Relaxed structures from a DFT study of an adatom of Ni on free-standing monolayer PdSe2 (pentagonal)

They can include metastable forms and reference structures, such as a clean host or a free molecule. Learned potentials proposed many of the starting structures, and made any amorphous part.

A slab (NiPd24Se48, charge -1, net moment 1 μB), relaxed in r2SCAN+rVV10:
73
Lattice="16.9274 11.692 0 -16.9274 11.692 0 0 0 18" pbc="T T F"
Se -1.732 1.575 7.467
Se -3.072 4.472 7.964
Se -1.305 7.336 8.117
Se 2.846 4.242 8.404
Se 4.444 7.223 8.42
Se -2.899 10.231 8.385
Se 2.833 10.174 8.393
Pd -0.839 3.722 8.489
Se -6.935 7.284 8.537
Se 8.464 10.175 8.545
Se 14.265 10.19 8.549
Se -1.234 13.113 8.46
Se 10.04 13.085 8.534
Se 10.062 7.262 8.556
Se -6.89 13.109 8.604
Se 4.435 13.101 8.558
Se -8.482 16.008 8.597
Se -2.816 16.038 8.554
Se 2.835 16.007 8.637
Se 8.384 16.024 8.579
Se -1.164 18.942 8.628
Se -8.518 10.174 8.693
Se -12.487 13.03 8.711
Ni -0.017 1.264 8.813
Se 4.438 18.929 8.826
Se -14.074 10.069 8.916
Pd 2.173 6.507 8.988
Pd -3.485 6.621 8.988
Pd -0.659 9.489 9.022
Pd 13.442 12.458 8.973
Pd 5.014 9.455 9.224
Pd -3.443 12.428 9.247
Pd 2.201 12.37 9.231
Pd 10.642 15.348 9.187
Pd 7.84 6.555 9.305
Pd -6.265 9.495 9.311
Pd 10.699 9.501 9.273
Pd 7.842 12.385 9.327
Pd -6.255 15.34 9.338
Pd -0.613 15.3 9.306
Pd -3.412 18.265 9.304
Pd 5.011 3.607 9.352
Pd -9.084 6.544 9.432
Pd 5.035 15.294 9.415
Se -0.104 5.804 9.5
Pd -9.073 12.41 9.451
Pd 2.215 18.189 9.509
Pd -0.537 21.118 9.542
Se -3.992 3.028 9.649
Pd -11.849 9.438 9.617
Pd -14.638 12.312 9.59
Se 1.257 2.887 9.748
Se 1.527 8.711 9.761
Se -5.611 5.87 9.925
Se -4.01 8.801 9.939
Se -0.028 11.657 9.917
Se 5.596 5.871 10.013
Se 7.219 8.779 10.034
Se 11.347 11.736 10.021
Se -4 20.523 10.004
Se -5.627 11.713 10.071
Se 5.616 11.665 10.051
Se -4.03 14.644 10.067
Se 1.586 14.564 10.069
Se 7.26 14.597 10.133
Se -5.631 17.579 10.063
Se -9.693 14.658 10.157
Se -0.034 17.494 10.158
Se -9.605 8.761 10.289
Se -11.255 11.711 10.285
Se 5.668 17.489 10.272
Se 1.613 20.357 10.394
Se 0.097 23.243 10.533

A slab (NiPd24Se48, charge -1, net moment 3 μB), relaxed in r2SCAN+rVV10:
73
Lattice="16.9274 11.692 0 -16.9274 11.692 0 0 0 18" pbc="T T F"
Se -1.537 1.567 7.177
Se -2.97 4.44 7.719
Se -1.252 7.292 7.938
Se 2.769 4.255 8.117
Se -6.926 7.281 8.078
Se -2.852 10.223 8.099
Se 10.061 13.08 8.126
Se 8.392 16.011 8.133
Se 4.395 7.218 8.162
Se 10.081 7.267 8.244
Se 2.815 10.147 8.173
Se -8.527 10.176 8.19
Se 8.486 10.155 8.206
Se -6.898 13.124 8.199
Se -1.21 13.123 8.228
Se -8.488 16.015 8.214
Se -12.626 13.023 8.318
Se 4.418 13.077 8.251
Se 2.807 15.984 8.339
Se -2.776 16.074 8.321
Pd -0.762 3.613 8.414
Se 14.366 10.227 8.378
Se 4.391 18.9 8.394
Se -14.18 10.036 8.543
Se -1.112 19.002 8.542
Pd -3.477 6.604 8.68
Pd 13.538 12.473 8.689
Pd 2.152 6.498 8.823
Pd -0.643 9.471 8.828
Pd 10.649 15.346 8.776
Pd 5.023 9.444 8.939
Pd -6.283 9.495 8.869
Pd 10.727 9.509 8.949
Pd -3.445 12.428 8.928
Pd 7.869 12.379 8.95
Ni -0.622 0.635 8.984
Pd 4.964 3.584 8.969
Pd -9.084 6.543 8.953
Pd 7.846 6.549 8.962
Pd -9.107 12.399 8.968
Pd 2.203 12.353 8.992
Pd -6.265 15.344 8.978
Pd 5.04 15.286 9.042
Pd -11.896 9.43 9.121
Pd -0.594 15.311 9.105
Pd -3.384 18.292 9.09
Pd -14.814 12.292 9.222
Pd 2.225 18.171 9.243
Se -3.999 3.039 9.342
Se -0.118 5.776 9.393
Se 1.323 2.873 9.491
Se -5.648 5.877 9.518
Pd -0.481 21.196 9.503
Se 1.542 8.712 9.601
Se -4.056 8.791 9.577
Se 11.374 11.763 9.63
Se 5.61 5.832 9.674
Se 7.24 8.769 9.711
Se -5.662 11.705 9.666
Se -0.032 11.657 9.698
Se 5.658 11.663 9.718
Se -9.728 14.626 9.72
Se -4.059 14.637 9.739
Se 7.283 14.607 9.718
Se -9.639 8.768 9.77
Se -11.299 11.691 9.788
Se 1.616 14.555 9.826
Se 5.685 17.502 9.829
Se -5.631 17.573 9.753
Se -3.998 20.544 9.768
Se 0.003 17.485 10.009
Se 1.727 20.343 10.181
Se -16.625 11.498 10.823

A slab (NiPd24Se48, charge -1, net moment 1 μB), relaxed in HSE06:
73
Lattice="17.0428 11.6918 0 -17.0428 11.6918 0 0 0 17" pbc="T T F"
Se -1.641 1.629 6.751
Se -2.971 4.456 7.252
Se -1.258 7.304 7.506
Se -6.99 7.29 7.652
Se -2.862 10.227 7.651
Se 2.838 10.15 7.748
Se 10.109 13.069 7.703
Se 8.444 16.018 7.713
Se 2.766 4.226 7.788
Se 4.41 7.21 7.76
Se 10.131 7.275 7.811
Se -8.57 10.179 7.79
Se 8.54 10.159 7.787
Se -6.945 13.127 7.764
Se -1.228 13.127 7.774
Se 4.437 13.084 7.831
Se -8.529 16.022 7.784
Pd -0.784 3.674 7.927
Se -12.67 13.03 7.856
Se 2.844 15.998 7.922
Se -2.789 16.077 7.869
Se 14.486 10.243 7.968
Se 4.426 18.922 8.035
Se -1.143 19.009 8.081
Pd -3.489 6.616 8.212
Se -14.225 10.052 8.197
Pd 13.58 12.479 8.221
Pd 10.709 15.349 8.296
Pd 2.159 6.498 8.407
Pd -6.318 9.503 8.42
Pd -0.649 9.487 8.366
Pd 5.001 3.588 8.545
Pd -9.145 6.552 8.528
Pd 7.895 6.553 8.517
Pd 5.048 9.446 8.501
Pd 10.788 9.519 8.505
Pd -9.154 12.412 8.534
Pd -3.462 12.434 8.46
Pd 2.214 12.366 8.538
Pd 7.908 12.384 8.506
Pd -6.3 15.351 8.518
Ni -0.544 0.917 8.555
Pd -0.603 15.315 8.626
Pd 5.072 15.294 8.615
Pd -3.412 18.301 8.617
Se -4.055 3.049 8.825
Pd -11.952 9.446 8.752
Pd -14.803 12.309 8.814
Pd 2.24 18.183 8.809
Se -0.108 5.8 8.936
Se -5.667 5.875 9.009
Se 1.257 2.822 9.094
Se 1.534 8.73 9.133
Se -4.084 8.805 9.097
Pd -0.479 21.15 9.087
Se 5.657 5.836 9.227
Se 7.273 8.777 9.246
Se -5.679 11.718 9.185
Se -0.023 11.676 9.213
Se 11.435 11.771 9.189
Se -9.789 14.64 9.25
Se -9.688 8.778 9.344
Se -11.35 11.728 9.344
Se 5.692 11.67 9.257
Se -4.084 14.649 9.255
Se 1.606 14.57 9.349
Se 7.319 14.614 9.258
Se -5.661 17.583 9.265
Se -4.033 20.561 9.275
Se 5.74 17.503 9.398
Se 0.006 17.494 9.499
Se 1.707 20.344 9.755
Se -16.67 11.483 10.249

A slab (NiPd24Se48, charge -1, net moment 3 μB), relaxed in HSE06:
73
Lattice="17.0428 11.6918 0 -17.0428 11.6918 0 0 0 17" pbc="T T F"
Se -1.528 1.574 6.677
Se -2.957 4.442 7.087
Se -1.268 7.307 7.315
Se 2.808 4.265 7.525
Se -6.994 7.293 7.474
Se -2.865 10.226 7.474
Se 2.851 10.16 7.548
Se 10.121 13.071 7.516
Se 8.457 16.018 7.533
Se 4.44 7.228 7.561
Se -8.579 10.18 7.629
Se 8.556 10.154 7.614
Se -6.952 13.128 7.617
Se -1.234 13.123 7.599
Se 4.44 13.087 7.64
Se 10.145 7.268 7.672
Se -8.537 16.014 7.66
Se 2.838 15.991 7.747
Se -2.8 16.069 7.72
Pd -0.757 3.668 7.8
Se 14.449 10.195 7.818
Se -12.701 13.043 7.788
Se 4.393 18.92 7.867
Se -1.14 18.984 7.933
Pd -3.495 6.61 8.026
Se -14.267 10.023 8
Pd 13.613 12.462 8.073
Pd 10.721 15.345 8.12
Pd 2.186 6.523 8.18
Pd -0.647 9.488 8.176
Pd -9.148 6.549 8.346
Pd -6.324 9.499 8.252
Pd 5.061 9.461 8.31
Pd -3.465 12.428 8.295
Pd 2.218 12.366 8.349
Pd 7.921 12.384 8.321
Pd 5.015 3.604 8.381
Pd 7.904 6.56 8.369
Pd 10.797 9.514 8.358
Pd -9.161 12.406 8.39
Pd -6.304 15.345 8.383
Pd 5.073 15.293 8.427
Ni -0.584 0.616 8.486
Pd -0.61 15.305 8.467
Pd -3.413 18.289 8.485
Pd -11.979 9.437 8.571
Se -4.041 3.041 8.66
Se -0.085 5.811 8.737
Pd -14.943 12.303 8.745
Pd 2.217 18.161 8.657
Se -5.671 5.877 8.831
Se 1.336 2.958 8.888
Se 1.547 8.741 8.929
Se -4.085 8.795 8.914
Se -5.681 11.71 9.026
Se -0.019 11.672 9.026
Se 11.445 11.777 9.007
Pd -0.504 21.129 8.952
Se 5.662 5.862 9.056
Se 7.278 8.787 9.076
Se 5.702 11.681 9.068
Se -9.799 14.638 9.128
Se -4.087 14.636 9.107
Se 7.322 14.613 9.069
Se -5.661 17.574 9.138
Se -9.71 8.77 9.165
Se -11.353 11.711 9.2
Se 1.607 14.561 9.173
Se 5.737 17.5 9.211
Se -4.042 20.541 9.166
Se -0.007 17.472 9.365
Se 1.703 20.327 9.585
Se 0.272 23.065 10.323

A slab (NiPd24Se48, charge -2), relaxed in r2SCAN+rVV10:
73
Lattice="16.9274 11.692 0 -16.9274 11.692 0 0 0 18" pbc="T T F"
Se -1.45 1.624 7.283
Se -2.935 4.468 7.736
Se -1.222 7.329 8.05
Se -6.938 7.293 8.132
Se 10.024 13.077 8.101
Se 2.778 4.269 8.184
Se 4.393 7.236 8.239
Se 8.461 10.162 8.191
Se -12.579 13.032 8.247
Se 8.353 16.027 8.179
Se 10.09 7.236 8.263
Se -8.518 10.173 8.282
Se -2.835 10.242 8.265
Se 2.796 10.176 8.344
Se 14.631 10.358 8.255
Se -6.862 13.113 8.296
Se -8.446 16.009 8.263
Pd -0.751 3.664 8.445
Se 4.388 13.092 8.447
Se -1.197 13.131 8.496
Pd 13.473 12.49 8.616
Se 2.785 15.988 8.62
Se -2.742 16.05 8.559
Se 4.364 18.905 8.62
Pd -3.455 6.614 8.73
Se -14.174 10.032 8.743
Pd 10.628 15.346 8.745
Se -1.125 18.975 8.761
Pd 2.161 6.511 8.92
Pd 10.708 9.492 8.906
Ni 16.092 11.927 8.887
Pd 4.981 3.591 8.979
Pd 7.851 6.541 8.984
Pd -9.084 6.553 9.044
Pd -6.278 9.489 8.961
Pd -0.636 9.481 9.005
Pd 5.021 9.45 9.037
Pd -9.09 12.403 9.029
Pd 7.855 12.381 8.981
Pd -3.443 12.422 9.133
Pd -6.247 15.338 9.09
Pd -14.717 12.325 9.23
Pd 2.196 12.36 9.234
Pd 5.042 15.29 9.231
Pd -3.401 18.278 9.245
Se -4.024 3.038 9.31
Pd -11.884 9.444 9.279
Pd -0.582 15.3 9.396
Se 1.323 2.882 9.525
Se -0.104 5.792 9.496
Se -5.635 5.851 9.512
Pd 2.219 18.184 9.52
Se 11.378 11.732 9.565
Se 5.62 5.823 9.715
Se -4.061 8.771 9.685
Se 7.26 8.767 9.724
Se -9.717 14.629 9.75
Se -4.002 20.574 9.71
Pd -0.466 21.132 9.652
Se 1.549 8.701 9.753
Se -11.303 11.737 9.818
Se -5.675 11.688 9.795
Se 5.681 11.652 9.843
Se 7.314 14.603 9.793
Se -5.663 17.584 9.844
Se -9.616 8.778 9.882
Se -0.027 11.638 9.947
Se -4.074 14.627 9.949
Se 5.718 17.503 9.994
Se 1.628 14.547 10.126
Se -0.007 17.49 10.278
Se 1.722 20.373 10.441
Se -16.558 11.629 10.717

A slab (NiPd24Se48, charge -2, net moment 2 μB), relaxed in r2SCAN+rVV10:
73
Lattice="16.9274 11.692 0 -16.9274 11.692 0 0 0 18" pbc="T T F"
Se -1.498 1.567 7.203
Se -2.967 4.457 7.593
Se -1.25 7.323 7.834
Se -6.941 7.3 8.035
Se 2.773 4.241 8.05
Se 4.394 7.227 8.079
Se -2.856 10.246 8.055
Se 2.814 10.162 8.11
Se 8.502 10.158 8.139
Se 10.06 13.078 8.069
Se 8.372 16.021 8.095
Se 10.11 7.264 8.198
Se -8.537 10.179 8.212
Se -6.89 13.123 8.223
Se -8.469 16.008 8.181
Pd -0.759 3.66 8.277
Se 14.57 10.322 8.316
Se -12.648 12.993 8.324
Se -1.207 13.131 8.255
Se 4.409 13.094 8.263
Se 2.797 15.998 8.436
Se -2.754 16.067 8.377
Se 4.368 18.907 8.531
Pd -3.468 6.618 8.572
Pd 13.507 12.492 8.619
Se -1.086 18.972 8.625
Pd 2.153 6.5 8.732
Se -14.197 10.006 8.699
Pd 10.647 15.355 8.685
Pd -6.28 9.496 8.848
Pd -0.645 9.481 8.764
Pd 4.962 3.572 8.913
Pd 7.863 6.552 8.895
Pd 5.022 9.447 8.867
Pd 10.75 9.511 8.878
Ni 16.202 11.976 8.861
Pd -3.443 12.431 8.94
Pd 7.873 12.373 8.901
Pd -9.075 6.546 8.959
Pd 2.201 12.349 8.996
Pd -9.106 12.4 8.988
Pd -6.251 15.351 8.981
Pd 5.044 15.285 9.082
Pd -3.369 18.292 9.113
Se -3.997 3.063 9.235
Pd -11.894 9.434 9.229
Pd -14.835 12.296 9.234
Pd -0.586 15.296 9.182
Se -0.127 5.798 9.293
Se 1.286 2.886 9.388
Se -5.628 5.877 9.421
Pd 2.221 18.16 9.398
Se 1.541 8.706 9.511
Se -4.045 8.782 9.517
Se 5.617 5.831 9.575
Se 7.244 8.771 9.631
Se 11.384 11.757 9.571
Pd -0.451 21.096 9.644
Se -0.037 11.637 9.7
Se 5.668 11.649 9.677
Se -5.655 11.692 9.677
Se -9.728 14.645 9.694
Se 7.304 14.599 9.69
Se -5.628 17.59 9.74
Se -3.966 20.57 9.688
Se -9.618 8.768 9.806
Se -11.303 11.713 9.825
Se -4.059 14.632 9.774
Se 1.621 14.528 9.893
Se 5.719 17.486 9.888
Se -0.012 17.453 10.129
Se 1.737 20.32 10.379
Se -16.671 11.52 10.797

A slab (NiPd24Se48, charge -2, net moment 2 μB), relaxed in r2SCAN+rVV10:
73
Lattice="16.9274 11.692 0 -16.9274 11.692 0 0 0 18" pbc="T T F"
Se -1.278 1.352 7.442
Se -2.837 4.351 7.358
Se 2.918 4.337 7.454
Se -1.193 7.241 7.464
Se 4.479 7.245 7.549
Se -2.849 10.21 7.543
Se 2.845 10.186 7.509
Se -6.937 7.28 7.605
Se -1.237 13.128 7.689
Se 4.445 13.124 7.677
Se 8.431 16.019 7.685
Se -8.556 10.209 7.784
Se 8.526 10.157 7.823
Se 10.119 13.049 7.779
Se -6.948 13.132 7.824
Se 10.107 7.258 7.936
Se -8.503 16.003 7.91
Se 2.794 16.032 7.852
Se -2.815 16.064 7.949
Se 4.331 18.974 8.036
Pd -0.672 3.635 8.246
Pd 2.245 6.547 8.195
Pd -3.421 6.564 8.197
Pd -0.621 9.469 8.245
Se -12.886 13.129 8.155
Se -1.159 18.951 8.219
Se 14.342 10.16 8.279
Pd -6.292 9.487 8.389
Pd 5.031 9.478 8.359
Pd -3.449 12.397 8.431
Pd 2.226 12.376 8.371
Pd 10.679 15.334 8.362
Pd -9.093 6.555 8.491
Se -14.264 10.124 8.453
Pd 7.878 12.394 8.502
Pd 5.031 15.32 8.525
Pd 4.956 3.655 8.588
Pd 7.847 6.561 8.577
Pd -9.166 12.422 8.6
Pd 13.555 12.425 8.597
Pd -6.28 15.318 8.645
Pd -0.61 15.277 8.638
Pd 10.718 9.493 8.689
Pd -11.952 9.478 8.822
Pd -3.419 18.243 8.815
Pd 2.198 18.159 8.877
Se -3.979 3.045 9.019
Se 0.056 5.829 8.96
Se -5.612 5.88 9.021
Se -4.037 8.769 9.023
Se 1.595 8.754 8.965
Se 0.01 11.646 9.089
Se 5.574 5.907 9.191
Se -5.652 11.674 9.206
Se 5.633 11.702 9.18
Se 7.263 14.621 9.227
Se -9.667 8.773 9.328
Se 7.188 8.787 9.26
Pd -14.9 12.305 9.306
Se 1.623 14.532 9.29
Se -4.057 14.573 9.343
Pd -0.535 21.032 9.349
Se -11.363 11.752 9.447
Se 11.329 11.757 9.399
Se -9.78 14.63 9.415
Se 5.675 17.513 9.365
Se -5.666 17.528 9.463
Se -0.006 17.403 9.62
Se -4.056 20.474 9.587
Ni -0.8 1.397 9.656
Se 1.013 2.793 9.882
Se 1.683 20.252 9.976
Se 0.164 22.99 10.642

A slab (NiPd24Se48, charge -2, net moment 4 μB), relaxed in r2SCAN+rVV10:
73
Lattice="16.9274 11.692 0 -16.9274 11.692 0 0 0 18" pbc="T T F"
Se -1.312 1.449 7.295
Se -2.908 4.388 7.418
Se -1.215 7.301 7.471
Se 2.86 4.297 7.727
Se 4.475 7.241 7.747
Se -2.866 10.248 7.666
Se 2.864 10.195 7.689
Se -6.967 7.294 7.796
Se -1.231 13.15 7.85
Se 4.455 13.13 7.899
Se 8.418 16.023 7.911
Se -8.574 10.21 8.029
Se 8.534 10.16 8.003
Se -6.957 13.132 8.022
Se 10.11 13.072 7.968
Se -8.506 16.008 8.1
Se 2.81 16.035 8.086
Pd -0.716 3.681 8.226
Se 10.092 7.256 8.155
Se -2.81 16.066 8.153
Pd -3.426 6.603 8.26
Pd 2.218 6.551 8.344
Pd -0.635 9.493 8.335
Se 4.359 18.962 8.317
Se -12.801 13.06 8.357
Se -1.144 18.936 8.431
Se 14.366 10.155 8.515
Pd 10.683 15.357 8.545
Pd -6.296 9.5 8.572
Pd 5.034 9.475 8.556
Pd -3.448 12.416 8.595
Pd 2.227 12.374 8.563
Pd -9.098 6.556 8.735
Se -14.237 10.095 8.72
Pd 7.879 12.398 8.71
Pd 13.661 12.482 8.737
Pd 4.939 3.632 8.792
Pd 7.829 6.559 8.78
Pd -9.159 12.431 8.838
Pd -6.284 15.32 8.839
Pd -0.604 15.275 8.837
Pd 5.042 15.315 8.776
Pd 10.728 9.502 8.873
Se -0.035 5.88 8.997
Pd -3.419 18.238 9.021
Se -4.023 8.791 9.147
Se 1.566 8.759 9.091
Pd -11.929 9.466 9.116
Pd 2.217 18.15 9.135
Se -3.947 3.111 9.153
Se -5.581 5.905 9.165
Se -0.004 11.65 9.24
Ni -0.613 1.371 9.419
Se 5.555 5.896 9.391
Se -5.643 11.682 9.385
Se 5.632 11.686 9.389
Pd -14.907 12.307 9.444
Se 7.204 8.798 9.45
Se 11.392 11.773 9.508
Se 1.624 14.522 9.5
Se -4.059 14.579 9.534
Se 7.279 14.615 9.464
Pd -0.517 21.002 9.541
Se -9.638 8.769 9.603
Se -9.776 14.651 9.615
Se 5.689 17.494 9.646
Se 1.157 2.938 9.707
Se -11.333 11.74 9.735
Se -5.663 17.524 9.666
Se 0.002 17.389 9.844
Se -4.053 20.469 9.794
Se 1.694 20.233 10.244
Se 0.097 23.051 10.705

A slab (NiPd24Se48, net moment 2 μB), relaxed in HSE06:
73
Lattice="17.0428 11.6918 0 -17.0428 11.6918 0 0 0 17" pbc="T T F"
Se -1.6 1.645 6.734
Se -2.93 4.441 7.333
Se -1.258 7.29 7.556
Se 2.787 4.247 7.729
Se 4.408 7.213 7.749
Se -6.974 7.278 7.657
Se -2.853 10.209 7.683
Se 10.118 13.072 7.679
Se 8.467 16.011 7.706
Se 10.135 7.266 7.8
Se 2.839 10.143 7.752
Se 8.546 10.148 7.769
Se -8.562 10.176 7.769
Se -6.947 13.113 7.767
Se -1.229 13.108 7.777
Se 4.438 13.074 7.804
Se -8.529 16.013 7.766
Se -2.802 16.055 7.841
Se 14.419 10.183 7.879
Se -12.697 13.019 7.851
Se 2.842 15.989 7.875
Pd -0.743 3.624 8.016
Se 4.429 18.914 7.957
Se -1.144 18.995 8.017
Se -14.244 10.08 8.144
Pd 13.609 12.456 8.186
Pd -3.483 6.602 8.271
Pd 10.726 15.34 8.311
Pd 2.164 6.498 8.413
Pd -6.318 9.493 8.431
Pd -0.638 9.475 8.407
Ni -0.619 0.703 8.498
Pd 5.003 3.585 8.509
Pd -9.144 6.546 8.501
Pd 7.898 6.547 8.501
Pd 5.057 9.446 8.492
Pd 10.793 9.508 8.492
Pd -9.165 12.407 8.517
Pd -3.464 12.422 8.473
Pd 2.217 12.363 8.531
Pd 7.918 12.378 8.485
Pd -6.303 15.339 8.511
Pd -0.608 15.309 8.597
Pd 5.072 15.291 8.573
Pd -3.41 18.287 8.588
Pd -11.972 9.444 8.691
Pd 2.237 18.183 8.732
Pd -14.854 12.329 8.816
Se -4.045 3.013 8.86
Se -0.102 5.79 8.986
Se -5.675 5.87 9.046
Pd -0.504 21.161 8.985
Se 1.378 2.91 9.122
Se -4.088 8.796 9.129
Se 11.452 11.765 9.15
Se 5.661 5.827 9.202
Se 1.556 8.729 9.162
Se 7.282 8.772 9.236
Se -5.685 11.711 9.199
Se -0.017 11.676 9.228
Se 5.701 11.672 9.236
Se -9.793 14.637 9.233
Se 7.316 14.608 9.234
Se -9.713 8.773 9.297
Se -11.365 11.712 9.322
Se -4.086 14.642 9.251
Se 1.607 14.576 9.321
Se 5.728 17.506 9.346
Se -5.655 17.572 9.253
Se -4.034 20.538 9.271
Se 0.012 17.495 9.447
Se 1.683 20.344 9.67
Se -16.69 11.45 10.266

A slab (NiPd24Se48, net moment 2 μB), relaxed in HSE06:
73
Lattice="17.0428 11.6918 0 -17.0428 11.6918 0 0 0 17" pbc="T T F"
Se -1.804 1.702 6.957
Se -3.038 4.471 7.659
Se -1.31 7.32 7.838
Se 2.864 4.262 7.926
Se 4.439 7.229 8.024
Se 14.34 10.181 8.039
Ni 0.033 1.029 8.055
Pd -0.816 3.669 8.145
Se 10.122 7.266 8.109
Se -2.882 10.215 8.064
Se 2.85 10.169 8.057
Se 8.527 10.174 8.118
Se -1.24 13.102 8.11
Se 10.094 13.094 8.104
Se -8.522 16.008 8.132
Se -2.818 16.031 8.136
Se -6.979 7.281 8.165
Se -12.558 13.005 8.222
Se -6.935 13.1 8.188
Se 4.448 13.096 8.189
Se 8.456 16.026 8.197
Se -1.173 18.957 8.194
Se -8.55 10.169 8.282
Se 2.863 16.004 8.26
Se 4.47 18.918 8.406
Se -14.159 10.078 8.467
Pd 13.541 12.456 8.47
Pd 2.179 6.501 8.617
Pd -3.497 6.617 8.665
Pd -0.645 9.481 8.708
Pd 5.041 3.598 8.844
Pd 7.897 6.554 8.833
Pd 5.054 9.455 8.816
Pd 10.775 9.507 8.805
Pd 10.717 15.347 8.774
Pd -3.426 18.277 8.837
Pd -6.302 9.497 8.916
Pd -3.462 12.43 8.86
Pd 2.216 12.375 8.869
Pd 7.9 12.385 8.897
Pd -6.296 15.344 8.878
Pd -0.614 15.311 8.899
Pd -9.144 6.55 9.021
Pd -9.134 12.414 8.992
Pd 5.071 15.298 9.012
Pd -0.555 21.159 9.05
Pd -14.738 12.329 9.095
Pd 2.232 18.206 9.069
Se 1.378 2.913 9.222
Se -4.043 3 9.231
Se -0.092 5.787 9.169
Pd -11.935 9.444 9.159
Se 1.557 8.711 9.411
Se -5.655 5.868 9.522
Se 5.653 5.854 9.524
Se 11.446 11.742 9.517
Se -4.027 20.539 9.501
Se -4.057 8.806 9.564
Se 7.276 8.777 9.57
Se -5.663 11.728 9.642
Se -0.015 11.672 9.551
Se 5.678 11.664 9.619
Se -9.774 14.672 9.642
Se -4.071 14.663 9.612
Se -5.654 17.589 9.568
Se 1.587 14.585 9.664
Se 7.302 14.598 9.699
Se -0.021 17.524 9.698
Se -9.695 8.777 9.828
Se -11.326 11.721 9.792
Se 5.715 17.501 9.832
Se 1.596 20.389 9.896
Se 0.121 23.296 10.043

A slab (NiPd24Se48, charge -1, net moment 1 μB), relaxed in HSE06:
73
Lattice="17.0428 11.6918 0 -17.0428 11.6918 0 0 0 17" pbc="T T F"
Se -1.616 1.625 6.75
Se -2.95 4.453 7.246
Se -1.249 7.305 7.488
Se -6.982 7.296 7.603
Se -2.85 10.229 7.637
Se 2.791 4.239 7.715
Se 4.42 7.218 7.72
Se -8.562 10.185 7.74
Se 2.844 10.153 7.727
Se 8.548 10.162 7.746
Se -6.936 13.13 7.733
Se 10.109 13.074 7.66
Se -8.516 16.025 7.744
Se 8.448 16.023 7.661
Se 10.144 7.275 7.767
Se -12.678 13.029 7.809
Se -1.219 13.125 7.767
Se 4.439 13.085 7.804
Pd -0.762 3.649 7.91
Se 14.544 10.287 7.906
Se 2.844 15.998 7.893
Se -2.777 16.073 7.854
Se 4.426 18.927 7.99
Se -1.133 19.002 8.058
Pd -3.481 6.617 8.188
Se -14.229 10.061 8.178
Pd 13.56 12.491 8.185
Pd 10.711 15.355 8.254
Ni -0.699 0.499 8.446
Pd 2.171 6.501 8.368
Pd -6.313 9.506 8.381
Pd -0.639 9.485 8.356
Pd -3.456 12.434 8.445
Pd 5.013 3.59 8.487
Pd -9.14 6.557 8.474
Pd 7.906 6.556 8.473
Pd 5.058 9.45 8.468
Pd 10.8 9.521 8.454
Pd -9.15 12.417 8.488
Pd 2.221 12.367 8.522
Pd 7.911 12.389 8.464
Pd -6.29 15.354 8.487
Pd -0.593 15.313 8.618
Pd 5.076 15.298 8.575
Pd -3.401 18.302 8.585
Pd -11.95 9.453 8.706
Se -4.058 3.056 8.808
Pd -14.822 12.323 8.779
Pd 2.248 18.185 8.783
Se -0.097 5.793 8.908
Se 1.319 2.87 9.031
Se -5.666 5.88 8.968
Se 1.548 8.726 9.112
Se -4.084 8.804 9.07
Se 11.428 11.769 9.146
Pd -0.458 21.127 9.072
Se 5.669 5.835 9.178
Se 7.285 8.779 9.207
Se -5.677 11.718 9.158
Se -0.014 11.674 9.205
Se 5.7 11.673 9.226
Se -9.781 14.643 9.205
Se 7.325 14.621 9.211
Se -4.079 14.65 9.237
Se -5.652 17.59 9.23
Se -4.009 20.572 9.21
Se -9.685 8.783 9.288
Se -11.35 11.733 9.295
Se 1.619 14.572 9.334
Se 5.747 17.51 9.348
Se 0.015 17.494 9.485
Se 1.729 20.343 9.748
Se -16.644 11.48 10.25

A slab (NiPd24Se48, charge -1, net moment 1 μB), relaxed in HSE06:
73
Lattice="17.0428 11.6918 0 -17.0428 11.6918 0 0 0 17" pbc="T T F"
Se -1.628 1.616 6.738
Se -2.96 4.444 7.238
Se -1.254 7.296 7.489
Se -6.99 7.286 7.612
Se -2.857 10.222 7.635
Se 2.778 4.225 7.745
Se 4.412 7.207 7.739
Se 2.838 10.145 7.738
Se -6.944 13.123 7.741
Se 10.105 13.062 7.67
Se 8.441 16.013 7.674
Se 10.135 7.267 7.787
Se -8.57 10.176 7.755
Se 8.541 10.152 7.76
Se -12.678 13.021 7.832
Se -1.225 13.121 7.771
Se 4.433 13.078 7.819
Se -8.526 16.016 7.762
Pd -0.775 3.649 7.911
Se 14.508 10.253 7.944
Se 2.839 15.992 7.912
Se -2.785 16.07 7.865
Se 4.421 18.918 8.013
Se -1.141 19.002 8.077
Pd -3.487 6.607 8.187
Se -14.231 10.051 8.189
Pd 13.571 12.476 8.199
Pd 10.706 15.344 8.259
Pd 2.162 6.491 8.383
Pd -6.319 9.497 8.387
Pd -0.647 9.478 8.355
Pd -3.461 12.427 8.446
Ni -0.624 0.702 8.503
Pd 5.004 3.581 8.514
Pd -9.145 6.547 8.49
Pd 7.897 6.547 8.493
Pd 5.05 9.441 8.484
Pd 10.791 9.513 8.475
Pd -9.155 12.408 8.505
Pd 2.213 12.359 8.533
Pd 7.907 12.378 8.478
Pd -6.298 15.345 8.499
Pd -0.601 15.308 8.627
Pd 5.071 15.29 8.593
Pd -3.41 18.295 8.605
Pd -11.954 9.443 8.727
Se -4.061 3.044 8.804
Pd -14.819 12.311 8.796
Pd 2.239 18.179 8.8
Se -0.107 5.786 8.915
Se -5.67 5.869 8.971
Se 1.287 2.842 9.053
Se 1.536 8.718 9.119
Se -4.088 8.796 9.069
Pd -0.472 21.137 9.085
Se 5.66 5.828 9.2
Se 7.277 8.771 9.223
Se -5.681 11.709 9.161
Se -0.023 11.666 9.208
Se 5.695 11.664 9.24
Se 11.428 11.765 9.159
Se -9.788 14.634 9.225
Se -4.086 14.641 9.243
Se 7.321 14.611 9.226
Se -5.661 17.579 9.247
Se -4.027 20.56 9.247
Se -9.688 8.773 9.306
Se -11.352 11.724 9.317
Se 1.609 14.564 9.346
Se 5.743 17.5 9.368
Se 0.007 17.488 9.498
Se 1.713 20.34 9.754
Se -16.658 11.475 10.262
